Relaxed structures: Pm-3m CoAl(100) on Fd-3m Ge(100)

2 cells of CoAl(100) on 1 of Ge(100), with [01-1] along [011]; the film is strained by +0.4% and +0.4% in the plane and +0.0% along its normal. The learned potential PET-MAD placed the film on the substrate, for up to three pairs of terminations. DFT then relaxed up to 6 Å on each side of the interface, with the rest of the substrate held and the rest of the film rigid, and the same atoms of each slab alone.

The interface (10 Al, 10 Co, 16 Ge and 2 H atoms), relaxed in r2SCAN+rVV10:
38
Lattice="4.0008 0 0 0 4.0008 0 0 0 50.4" pbc="T T F"
H 1.194 2.016 7.24
H 2.812 2.007 7.245
Ge 0.005 2.009 8.184
Ge 0.003 0.008 9.562
Ge 2.004 0.005 10.971
Ge 2.001 2.005 12.392
Ge 0 2 13.809
Ge 0 0 15.223
Ge 2 0 16.638
Ge 2 2 18.052
Ge 0 2 19.467
Ge 0 0 20.881
Ge 2 0 22.296
Ge 2 2 23.71
Ge 4 2 25.132
Ge 4 3.999 26.55
Ge 1.999 3.998 27.943
Ge 1.995 1.997 29.343
Co 3.995 1.996 30.635
Co 1.996 3.997 30.572
Al 3.996 3.996 31.937
Al 1.995 1.996 32.034
Co 3.996 1.996 33.434
Co 1.995 3.996 33.41
Al 1.995 1.996 34.826
Al 3.995 3.996 34.812
Co 3.995 1.996 36.238
Co 1.995 3.996 36.238
Al 1.995 1.996 37.646
Al 3.995 3.996 37.646
Co 3.996 1.996 39.045
Co 1.996 3.996 39.045
Al 1.995 1.995 40.431
Al 3.995 3.995 40.431
Co 3.995 1.994 41.884
Co 1.994 3.994 41.884
Al 1.993 1.995 43.199
Al 3.994 3.995 43.199

The strained slab of Pm-3m CoAl(100) alone (10 Al and 10 Co atoms), relaxed in r2SCAN+rVV10:
20
Lattice="4.0008 0 0 0 4.0008 0 0 0 25.6" pbc="T T F"
Co 3.995 1.994 6.548
Co 1.995 3.995 6.548
Al 1.995 1.994 7.792
Al 3.995 3.995 7.792
Co 3.995 1.994 9.262
Co 1.995 3.995 9.262
Al 1.995 1.994 10.633
Al 3.996 3.995 10.633
Co 3.996 1.994 12.058
Co 1.995 3.995 12.058
Al 1.995 1.994 13.465
Al 3.996 3.995 13.465
Co 3.997 1.994 14.864
Co 1.996 3.995 14.864
Al 1.995 1.994 16.25
Al 3.995 3.994 16.25
Co 3.995 1.993 17.703
Co 1.995 3.993 17.703
Al 1.993 1.994 19.018
Al 3.994 3.994 19.018
